Relaxed surfaces of TiCo2B4 (Immm)

Miller indices refer to the conventional cell with roughly a = 3.0 Å, b = 3.1 Å, c = 12.3 Å. A slab's termination, or an adsorbate's site, needn't be the most stable one. Unless it was free, the lattice is the bulk crystal's, which may come from another functional.

A (001) slab (8 B, 4 Co and 2 Ti atoms), relaxed in RPBE:
14
Lattice="3.0125 0 0 0 3.1102 0 0 0 25.4967" pbc="T T F"
Co 1.506 0 7.411
B 0 1.555 7.773
B 1.506 1.555 8.728
Ti 0 0 9.643
B 1.506 1.555 10.55
B 0 1.555 11.497
Co 1.506 0 11.948
Co 0 1.555 13.549
B 1.506 0 14
B 0 0 14.946
Ti 1.506 1.555 15.854
B 0 0 16.769
B 1.506 0 17.723
Co 0 1.555 18.086

A (001) slab with O added as an adsorbate (32 B, 16 Co, 1 O and 8 Ti atoms), relaxed in RPBE with the first 36 atoms held:
57
Lattice="0 6.2204 0 -6.025 -3.1102 0 0 0 25.4967" pbc="T T F"
Co -4.519 0 6.161
Co -1.506 0 6.161
Co -4.519 3.11 6.161
Co -1.506 3.11 6.161
B -3.012 -1.555 6.523
B -3.012 1.555 6.523
B 0 1.555 6.523
B 0 4.665 6.523
B -4.519 -1.555 7.478
B -4.519 1.555 7.478
B -1.506 1.555 7.478
B -1.506 4.665 7.478
Ti -3.012 0 8.393
Ti 0 0 8.393
Ti -3.012 3.11 8.393
Ti 0 3.11 8.393
B -4.519 -1.555 9.3
B -4.519 1.555 9.3
B -1.506 1.555 9.3
B -1.506 4.665 9.3
B -3.012 -1.555 10.247
B -3.012 1.555 10.247
B 0 1.555 10.247
B 0 4.665 10.247
Co -4.519 0 10.698
Co -1.506 0 10.698
Co -4.519 3.11 10.698
Co -1.506 3.11 10.698
Co -3.012 -1.555 12.299
Co -3.012 1.555 12.299
Co 0 1.555 12.299
Co 0 4.665 12.299
B -4.519 0 12.75
B -1.506 0 12.75
B -4.519 3.11 12.75
B -1.506 3.11 12.75
B -6.023 -0.002 13.684
B -3.014 -0.002 13.684
B -6.019 3.111 13.712
B -3.018 3.111 13.712
Ti -4.519 -1.564 14.626
Ti -4.519 1.546 14.588
Ti -1.512 1.558 14.59
Ti -1.501 4.668 14.59
B -6.019 0.007 15.469
B -3.018 0.007 15.469
B -0.013 0.003 15.549
B -2.999 3.113 15.549
B -4.519 -0.032 16.437
B -1.506 0.039 16.472
B -1.506 3.149 16.472
B -4.519 3.114 16.571
Co -2.914 -1.437 16.832
Co -2.973 1.445 16.842
Co -0.098 1.673 16.832
Co -0.04 4.555 16.842
O -4.519 2.603 17.849

A (001) slab with O added as an adsorbate (32 B, 16 Co, 1 O and 8 Ti atoms), relaxed in RPBE with the first 36 atoms held:
57
Lattice="0 6.2204 0 -6.025 -3.1102 0 0 0 25.4967" pbc="T T F"
Co -4.519 0 6.161
Co -1.506 0 6.161
Co -4.519 3.11 6.161
Co -1.506 3.11 6.161
B -3.012 -1.555 6.523
B -3.012 1.555 6.523
B 0 1.555 6.523
B 0 4.665 6.523
B -4.519 -1.555 7.478
B -4.519 1.555 7.478
B -1.506 1.555 7.478
B -1.506 4.665 7.478
Ti -3.012 0 8.393
Ti 0 0 8.393
Ti -3.012 3.11 8.393
Ti 0 3.11 8.393
B -4.519 -1.555 9.3
B -4.519 1.555 9.3
B -1.506 1.555 9.3
B -1.506 4.665 9.3
B -3.012 -1.555 10.247
B -3.012 1.555 10.247
B 0 1.555 10.247
B 0 4.665 10.247
Co -4.519 0 10.698
Co -1.506 0 10.698
Co -4.519 3.11 10.698
Co -1.506 3.11 10.698
Co -3.012 -1.555 12.299
Co -3.012 1.555 12.299
Co 0 1.555 12.299
Co 0 4.665 12.299
B -4.519 0 12.75
B -1.506 0 12.75
B -4.519 3.11 12.75
B -1.506 3.11 12.75
B -6.024 0 13.682
B -3.016 0 13.689
B -6.017 3.11 13.716
B -3.018 3.11 13.703
Ti -4.519 -1.553 14.611
Ti -4.519 1.553 14.611
Ti -1.507 1.552 14.587
Ti -1.507 4.669 14.587
B -6.017 0 15.466
B -3.024 0 15.49
B -2.994 3.11 15.505
B -0.012 0 15.565
B -4.529 0 16.446
B -1.516 0 16.484
B -1.522 3.11 16.463
B -4.505 3.11 16.554
Co -2.932 -1.476 16.837
Co -2.932 1.476 16.837
Co -0.109 1.676 16.832
Co -0.109 4.545 16.832
O -4.313 3.11 17.898
